Relaxed point defects in LuAl3Te6 (P-31c)

Each is one defect in a periodic cell, named by the atoms that it adds and removes. Nearby atoms may have rearranged, and its site needn't be the most stable one. Unless it was free, the lattice is the bulk crystal's, which may come from another functional.

Br in place of one Te atom (Al18BrLu6Te35, charge -1), relaxed in r2SCAN+rVV10:
60
Lattice="5.9156 -10.2462 6.6463 -11.8313 0 6.6463 -5.9156 -10.2462 -6.6463" pbc="T T T"
Al -3.307 -4.919 -2.281
Al -11.827 -10.4 -1.661
Al -2.732 -15.242 -1.609
Te -1.241 -4.367 -0.519
Te -4.929 -5.603 -0.18
Te -6.957 -14.644 -0.083
Te -13.371 -8.973 -0.058
Te -9.253 -7.13 -0.057
Te -3.365 -17.31 -0.048
Te -1.479 -8.981 -0.041
Te -10.262 -11.596 0.073
Te -2.309 -13.373 0.176
Al -2.861 -5.096 1.408
Lu -11.798 -13.692 1.649
Al -8.957 -5.18 1.645
Lu -5.915 -3.339 1.601
Al -8.729 -15.462 1.667
Al -3.039 -15.386 1.702
Al -11.808 -10.124 1.699
Al 0.084 -10.134 1.698
Lu 0.398 -13.719 1.957
Te -3.305 -3.086 3.14
Te -12.852 -16.08 3.216
Te -2.49 -6.997 3.224
Te -6.897 -5.75 3.22
Te -7.501 -1.302 3.245
Te -1.029 -16.094 3.284
Te -9.254 -13.42 3.292
Te -13.308 -11.651 3.282
Te -1.458 -11.617 3.281
Te -4.419 -19.082 3.443
Te -8.491 -17.387 3.432
Te -10.223 -8.969 3.432
Te 1.573 -8.825 3.415
Te -14.388 -7.643 3.396
Te -10.786 -4.476 3.353
Te -4.886 -14.678 3.45
Te 1.121 -4.323 3.469
Br 2.271 -12.606 3.667
Lu -11.943 -6.885 4.877
Lu 0.018 -6.749 4.95
Al -3.052 -5.003 4.906
Al -2.826 -15.299 5.006
Al -11.755 -10.459 5.032
Al 0.05 -10.34 4.997
Al -8.752 -5.052 4.963
Lu -5.958 -17.042 5.086
Al -9.074 -15.355 5.073
Te -1.577 -8.829 6.508
Te -9.357 -7.075 6.567
Te -10.944 -16.13 6.715
Te -2.6 -13.329 6.711
Te -4.836 -5.802 6.671
Te -8.456 -3.111 6.705
Te -7.136 -14.826 6.801
Te -10.165 -11.599 6.787
Te 1.542 -11.397 6.856
Al -9.001 -5.161 8.316
Al -0.091 -9.978 8.352
Al -8.964 -15.884 8.484

Br in place of one Te atom (Al18BrLu6Te35, atomic moments summing to 0.5 μB), relaxed in r2SCAN+rVV10:
60
Lattice="5.9156 -10.2462 6.6463 -11.8313 0 6.6463 -5.9156 -10.2462 -6.6463" pbc="T T T"
Al -2.775 -15.285 -1.656
Al -11.85 -10.358 -1.655
Al -3.127 -4.984 -1.623
Te -3.322 -17.361 -0.07
Te -6.92 -14.671 -0.079
Te -13.385 -8.891 -0.057
Te -1.497 -8.933 -0.09
Te -9.26 -7.108 -0.065
Te -1.051 -4.385 -0.126
Te -2.416 -13.38 0.105
Te -10.288 -11.567 0.061
Te -4.904 -5.76 0.108
Al -8.735 -15.444 1.634
Lu -11.833 -13.664 1.629
Al -3.008 -15.434 1.677
Lu 0.23 -13.781 1.661
Al -11.826 -10.104 1.665
Al 0.063 -10.119 1.664
Al -8.981 -5.165 1.66
Al -2.826 -5.145 1.658
Lu -5.915 -3.343 1.694
Te -12.878 -16.063 3.175
Te -9.263 -13.368 3.206
Te -1.422 -11.661 3.228
Te -0.967 -16.092 3.259
Te -13.335 -11.593 3.276
Te -6.939 -5.748 3.263
Te -3.32 -3.082 3.258
Te -7.506 -1.287 3.257
Te -4.394 -19.108 3.423
Te -8.459 -17.391 3.36
Te -4.827 -14.67 3.408
Te -10.274 -8.905 3.404
Te 1.581 -8.895 3.416
Te -2.534 -7.095 3.371
Te -14.49 -6.992 3.392
Te -10.812 -4.418 3.376
Te 1.063 -4.393 3.443
Br 2.275 -13.273 3.718
Al -9.084 -15.338 4.919
Lu -11.848 -6.813 4.944
Lu -5.927 -17.026 5.005
Al -2.779 -15.299 4.983
Al -11.754 -10.426 5.016
Al 0.026 -10.379 4.996
Lu 0.031 -6.808 4.985
Al -8.769 -5.006 4.979
Al -3.053 -5.035 4.978
Te -11.007 -16.212 6.461
Te -1.565 -8.889 6.53
Te -7.082 -14.676 6.559
Te -9.299 -7.086 6.555
Te -2.548 -13.344 6.711
Te -4.871 -5.805 6.696
Te -8.508 -3.072 6.72
Te -10.16 -11.584 6.772
Te 1.556 -11.488 6.811
Al -9.017 -15.569 8.063
Al -0.045 -10.032 8.334
Al -9.026 -5.153 8.297

Br in place of one Te atom (Al36BrLu12Te71, charge +1), relaxed in r2SCAN+rVV10:
120
Lattice="5.9156 -10.2462 13.2927 -11.8313 0 13.2927 -5.9156 -10.2462 -13.2927" pbc="T T T"
Al -3.092 -15.436 -4.991
Al -11.84 -10.098 -4.988
Al -2.851 -5.179 -4.994
Te -9.244 -13.353 -3.402
Te -1.532 -11.58 -3.383
Te -6.947 -5.799 -3.415
Te -4.902 -14.694 -3.254
Te -2.575 -7.124 -3.274
Te -10.293 -8.9 -3.247
Al -2.854 -15.315 -1.687
Al -11.829 -10.397 -1.67
Al -3.081 -5.048 -1.668
Te -3.343 -17.38 -0.083
Te -6.944 -14.69 -0.085
Te -13.381 -8.914 -0.072
Te -1.536 -8.929 -0.075
Te -9.246 -7.139 -0.087
Te -1.023 -4.447 -0.092
Te -2.621 -13.355 0.051
Te -10.28 -11.583 0.069
Te -4.885 -5.796 0.068
Lu -0.103 -13.652 1.583
Al -8.749 -15.439 1.656
Al -3.126 -15.447 1.652
Lu -11.835 -13.666 1.656
Al -11.821 -10.115 1.659
Al 0.013 -10.084 1.683
Al -8.976 -5.207 1.653
Al -2.829 -5.189 1.655
Lu -5.909 -3.41 1.66
Te -1.041 -16.015 3.23
Te -9.259 -13.355 3.239
Te -13.379 -11.573 3.25
Te -6.929 -5.803 3.242
Te -3.331 -3.108 3.241
Te -1.502 -11.603 3.27
Te -4.366 -19.151 3.402
Te -4.902 -14.678 3.399
Te -10.257 -8.933 3.395
Te -14.414 -7.229 3.412
Te -2.57 -7.128 3.394
Te 1.028 -4.439 3.398
Lu -5.926 -17.076 4.981
Al -9.004 -15.292 4.977
Al -2.853 -15.282 4.987
Al -11.813 -10.407 4.986
Al 0.028 -10.369 5.006
Lu -11.756 -6.86 4.99
Lu 0.003 -6.815 4.981
Al -8.719 -5.049 4.988
Al -3.08 -5.044 4.982
Te -12.91 -4.418 6.491
Te -7.474 -19.155 6.567
Te -3.34 -17.371 6.561
Te -6.945 -14.679 6.56
Te -13.345 -8.904 6.58
Te -1.548 -8.912 6.563
Te -9.221 -7.135 6.579
Te 2.581 -7.127 6.567
Te -1.023 -4.442 6.567
Te 0.986 -16.056 6.708
Te -10.804 -16.042 6.727
Te -14.411 -13.35 6.727
Te -2.595 -13.348 6.73
Te -10.265 -11.582 6.732
Te 1.56 -11.591 6.729
Te -4.885 -5.792 6.72
Te -8.49 -3.111 6.724
Te -4.362 -1.322 6.729
Al -8.745 -15.43 8.296
Al -3.099 -15.439 8.307
Lu -11.838 -13.661 8.304
Lu -0.021 -13.641 8.322
Al -11.804 -10.108 8.328
Al 0.001 -10.094 8.31
Al -8.978 -5.188 8.315
Al -2.83 -5.191 8.305
Lu -5.905 -3.41 8.311
Te -12.861 -16.046 9.885
Te 2.572 -13.354 9.88
Te -9.246 -13.341 9.889
Te -1.556 -11.568 9.893
Te -6.931 -5.798 9.896
Te -7.471 -1.333 9.891
Te 1.55 -8.91 10.047
Te -2.585 -7.134 10.041
Te -10.801 -4.452 10.037
Te -8.493 -17.363 10.053
Te -4.897 -14.689 10.065
Te -10.254 -8.935 10.077
Lu -5.913 -17.077 11.643
Al -9.011 -15.278 11.603
Al -2.827 -15.295 11.631
Al 0 -10.384 11.638
Lu -11.828 -6.832 11.62
Lu -0.02 -6.834 11.628
Al -8.741 -5.047 11.628
Al -3.088 -5.049 11.626
Al -11.805 -10.41 11.655
Te -1.557 -8.912 13.219
Te -9.258 -7.129 13.212
Te -10.843 -16.061 13.332
Te -6.985 -14.671 13.263
Te -2.58 -13.361 13.372
Te -10.253 -11.605 13.431
Te 1.554 -11.574 13.37
Te -4.889 -5.801 13.367
Te -8.499 -3.11 13.369
Al -8.743 -15.707 14.834
Al 0 -10.097 14.956
Al -8.999 -5.192 14.954
Br -9.366 -13.744 16.488
Te -1.546 -11.581 16.54
Te -6.943 -5.798 16.537
Te -4.877 -14.721 16.687
Te -10.256 -8.908 16.704
Te -2.582 -7.13 16.69
Al -8.995 -15.464 18.315
Al 0.001 -10.387 18.28
Al -8.747 -5.043 18.274

Br in place of one Te atom (Al18BrLu6Te35, charge +1), relaxed in HSE06:
60
Lattice="5.9156 -10.2462 6.6463 -11.8313 0 6.6463 -5.9156 -10.2462 -6.6463" pbc="T T T"
Al -2.834 -15.302 -1.676
Al -11.835 -10.38 -1.66
Al -3.084 -5.21 -1.621
Te -1.092 -4.396 -0.171
Te -3.339 -17.361 -0.079
Te -6.951 -14.662 -0.094
Te -13.372 -8.903 -0.065
Te -1.518 -8.915 -0.074
Te -9.225 -7.11 -0.099
Te -2.634 -13.36 0.076
Te -10.287 -11.552 0.083
Te -4.917 -5.787 0.08
Lu -0.093 -13.637 1.584
Al -8.729 -15.431 1.655
Al -3.128 -15.444 1.67
Lu -11.824 -13.656 1.654
Al -11.824 -10.095 1.676
Al 0.023 -10.062 1.692
Al -8.986 -5.198 1.656
Al -2.842 -5.156 1.651
Lu -5.936 -3.361 1.688
Te -12.863 -16.05 3.241
Te -1.043 -16.01 3.222
Br 2.489 -13.748 3.186
Te -9.228 -13.337 3.223
Te -6.933 -5.793 3.228
Te -3.331 -3.098 3.236
Te -7.49 -1.276 3.24
Te -13.364 -11.571 3.257
Te -1.5 -11.574 3.255
Te -4.375 -19.15 3.411
Te -8.497 -17.338 3.427
Te -4.885 -14.657 3.431
Te -10.257 -8.957 3.433
Te 1.575 -8.901 3.432
Te -14.409 -7.214 3.421
Te -2.581 -7.091 3.378
Te -10.777 -4.459 3.41
Te 1.041 -4.422 3.402
Lu -5.902 -17.064 4.991
Al -9.013 -15.253 4.962
Al -2.825 -15.262 4.991
Al -11.81 -10.42 5.009
Al 0.023 -10.365 5.009
Lu -11.756 -6.852 5
Lu -0.008 -6.809 4.982
Al -8.71 -5.032 4.986
Al -3.087 -5.028 4.983
Te -1.564 -8.905 6.541
Te -6.986 -14.661 6.609
Te -9.204 -7.112 6.568
Te -10.824 -16.053 6.7
Te -2.597 -13.348 6.744
Te -4.862 -5.805 6.734
Te -8.499 -3.109 6.734
Te -10.259 -11.573 6.794
Te 1.556 -11.535 6.759
Al -8.724 -15.705 8.189
Al -0.019 -10.055 8.307
Al -8.995 -5.181 8.316

Br in place of one Te atom (Al18BrLu6Te35, atomic moments summing to 0.4 μB), relaxed in HSE06:
60
Lattice="5.9156 -10.2462 6.6463 -11.8313 0 6.6463 -5.9156 -10.2462 -6.6463" pbc="T T T"
Al -2.77 -15.277 -1.655
Al -11.851 -10.364 -1.656
Al -3.129 -4.974 -1.615
Te -3.307 -17.35 -0.079
Te -6.936 -14.669 -0.09
Te -1.489 -8.95 -0.091
Te -13.376 -8.9 -0.06
Te -9.252 -7.097 -0.071
Te -1.055 -4.383 -0.123
Te -2.399 -13.391 0.11
Te -10.294 -11.558 0.067
Te -4.895 -5.751 0.117
Al -8.731 -15.448 1.632
Lu -11.834 -13.67 1.626
Al -3.007 -15.434 1.675
Lu 0.233 -13.786 1.663
Al -11.823 -10.097 1.668
Al 0.068 -10.119 1.665
Al -8.987 -5.165 1.66
Al -2.819 -5.145 1.66
Lu -5.92 -3.347 1.698
Te -12.884 -16.07 3.183
Te -9.264 -13.383 3.205
Te -1.405 -11.663 3.219
Te -7.501 -1.274 3.247
Te -0.979 -16.1 3.254
Te -13.326 -11.589 3.268
Te -6.955 -5.76 3.256
Te -3.315 -3.086 3.251
Te -4.397 -19.118 3.43
Te -8.461 -17.385 3.359
Te -4.812 -14.672 3.412
Te -10.274 -8.911 3.41
Te 1.578 -8.903 3.421
Te -2.537 -7.085 3.378
Te -14.516 -6.98 3.403
Te -10.799 -4.418 3.385
Te 1.07 -4.392 3.451
Br 2.277 -13.272 3.729
Al -9.095 -15.344 4.916
Lu -11.853 -6.815 4.944
Lu -5.925 -17.025 5.004
Al -2.771 -15.293 4.983
Al -11.754 -10.429 5.011
Al 0.028 -10.387 4.994
Lu 0.032 -6.808 4.985
Al -8.76 -4.996 4.98
Al -3.06 -5.029 4.975
Te -11.021 -16.207 6.454
Te -7.102 -14.674 6.547
Te -1.561 -8.9 6.521
Te -9.293 -7.067 6.548
Te -2.558 -13.35 6.716
Te -4.859 -5.808 6.697
Te -8.519 -3.076 6.729
Te -10.165 -11.572 6.764
Te 1.547 -11.48 6.821
Al -9.022 -15.585 8.053
Al -0.046 -10.021 8.333
Al -9.027 -5.153 8.303

Br in place of one Te atom (Al18BrLu6Te35, charge -1), relaxed in HSE06:
60
Lattice="5.9156 -10.2462 6.6463 -11.8313 0 6.6463 -5.9156 -10.2462 -6.6463" pbc="T T T"
Al -3.31 -4.911 -2.298
Al -11.833 -10.395 -1.658
Al -2.725 -15.231 -1.604
Te -1.259 -4.381 -0.54
Te -4.914 -5.599 -0.203
Te -3.362 -17.3 -0.058
Te -6.973 -14.644 -0.097
Te -9.252 -7.118 -0.066
Te -13.37 -8.976 -0.048
Te -1.481 -8.997 -0.042
Te -10.272 -11.581 0.077
Te -2.289 -13.379 0.19
Al -2.864 -5.095 1.4
Lu -11.797 -13.693 1.646
Al -8.963 -5.181 1.645
Lu -5.91 -3.347 1.595
Al -8.723 -15.466 1.666
Al -3.031 -15.389 1.703
Al -11.808 -10.116 1.703
Al 0.087 -10.128 1.696
Lu 0.407 -13.714 1.961
Te -3.299 -3.09 3.132
Te -12.872 -16.078 3.215
Te -2.509 -6.983 3.224
Te -6.912 -5.747 3.218
Te -7.486 -1.297 3.235
Te -1.02 -16.081 3.288
Te -9.252 -13.442 3.297
Te -13.309 -11.642 3.276
Te -1.441 -11.618 3.267
Te -4.424 -19.087 3.446
Te -8.499 -17.373 3.441
Te -10.226 -8.974 3.438
Te 1.575 -8.839 3.423
Te -14.364 -7.655 3.407
Te -10.78 -4.475 3.356
Te -4.873 -14.685 3.451
Te 1.132 -4.332 3.48
Br 2.27 -12.591 3.689
Lu -11.933 -6.889 4.881
Lu 0.014 -6.753 4.946
Al -3.062 -4.997 4.901
Al -2.817 -15.295 5.004
Al -11.76 -10.458 5.027
Al 0.043 -10.339 4.998
Al -8.752 -5.049 4.962
Lu -5.962 -17.041 5.09
Al -9.083 -15.357 5.087
Te -1.574 -8.835 6.509
Te -9.344 -7.071 6.558
Te -10.956 -16.12 6.733
Te -2.597 -13.34 6.714
Te -4.821 -5.807 6.672
Te -8.463 -3.121 6.71
Te -7.148 -14.832 6.814
Te -10.184 -11.591 6.777
Te 1.537 -11.383 6.858
Al -0.09 -9.968 8.35
Al -9.01 -5.166 8.315
Al -8.961 -15.915 8.484
